Relaxed crystal structures

CsHoS2 (R-3m), relaxed in r2SCAN+rVV10:
{"group": "R-3m", "cell": {"a": 4.032, "c": 24.038}, "sites": [["Cs", "3a", 0, 0, 0], ["Ho", "3b", 0, 0, 0.5], ["S", "6c", 0, 0, 0.2274]]}

Ba2NCl (R-3m), relaxed in r2SCAN+rVV10:
{"group": "R-3m", "cell": {"a": 4.075, "c": 22.756}, "sites": [["Cl", "3a", 0, 0, 0], ["N", "3b", 0, 0, 0.5], ["Ba", "6c", 0, 0, 0.2314]]}
